Relaxed structures from a DFT study of a free-standing 0.44 nm thick (100) film of CoSi2 (Fm-3m); 3 atomic layers, both faces Si-terminated

They can include metastable forms, forms that only their symmetry keeps from distorting, and reference structures, such as a clean host or a free molecule. Many lattices were held, and may come from another functional.

A film (1 Co and 4 Si atoms), relaxed in PBEsol:
5
Lattice="3.757 0 0 0 3.757 0 0 0 17.7" pbc="T T F"
Si 1.878 0 7.524
Si 0 1.878 7.524
Co 0 0 8.85
Si 1.878 0 10.176
Si 0 1.878 10.176

A film (1 Co and 4 Si atoms), relaxed in r2SCAN:
5
Lattice="3.757 0 0 0 3.757 0 0 0 17.7" pbc="T T F"
Si 1.878 0 7.538
Si 0 1.878 7.538
Co 0 0 8.85
Si 1.878 0 10.162
Si 0 1.878 10.162
